Relaxed structures from a DFT study of the aqueous cleavage of the Zn-O bond of Zn(OH)(H2O)2-OGa(OH)2(H2O) (a cluster model of an oxide of In, Ga, Zn or Sn, such as IGZO or ITO) by acid hydrolysis with H3O⁺; 3 further explicit waters, hydrolysis

They can include metastable forms and fragments. Learned potentials proposed many of the starting structures.

The reactants' complex (1 Ga, 18 H, 11 O and 1 Zn atoms, charge +1, singlet), relaxed in B3LYP-D4 in a continuum of water:
31
pbc="F F F"
O 1.013 3.051 2.18
Ga 1.177 1.606 1.057
O 2.331 0.243 1.58
O 1.431 2.189 -0.704
O -0.392 0.566 0.856
Zn -0.388 -1.018 -0.563
O -0.465 -2.641 -1.984
O 1.083 -0.172 -1.883
O -1.914 0.044 -1.579
O 1.241 -1.904 0.488
O -0.984 2.535 -1.904
O -1.167 -0.992 2.961
O -1.735 -2.2 0.603
H 1.077 2.786 3.11
H 3.266 0.443 1.428
H 2.162 2.809 -0.839
H -0.782 -0.33 2.335
H -0.455 -2.361 -2.914
H 1.338 0.739 -1.57
H 1.903 -0.69 -1.873
H -2.104 -0.316 -2.459
H -1.621 0.989 -1.728
H -1.245 -3.212 -1.897
H 1.749 -1.165 0.943
H 0.954 -2.502 1.195
H -1.49 3.21 -1.429
H -0.095 2.515 -1.463
H -2.668 -2.062 0.372
H -0.407 -1.381 3.421
H -1.641 -1.902 1.545
H -1.172 1.123 0.711

The products' complex (1 Ga, 18 H, 11 O and 1 Zn atoms, charge +1, singlet), relaxed in B3LYP-D4 in a continuum of water:
31
pbc="F F F"
O -0.352 2.667 1.268
Ga -1.879 1.612 1.07
O -1.542 -0.012 1.948
O -2.03 1.245 -0.759
O -3.418 2.316 1.817
Zn 0.346 -1.728 -0.484
O -0.227 -0.3 -1.805
O 2.323 -1.688 -1.257
O -1.602 -2.052 0.28
O 0.885 -0.887 1.296
O 2.252 0.939 -1.825
O 1.966 1.531 0.783
O 0.403 -3.758 -0.858
H -0.445 3.521 0.82
H -1.908 -0.055 2.844
H -2.915 0.93 -0.994
H 1.109 2.026 0.974
H 0.539 0.281 -2.009
H 2.529 -0.752 -1.51
H 3.005 -1.952 -0.619
H -2.297 -1.991 -0.393
H -1.778 -1.315 0.934
H -0.943 0.303 -1.41
H 1.42 -0.063 1.143
H 0.044 -0.55 1.716
H 2.242 1.312 -0.906
H 2.795 1.529 -2.368
H 0.883 -4.04 -1.654
H 2.647 1.93 1.346
H -0.456 -4.211 -0.881
H -3.596 3.213 1.495
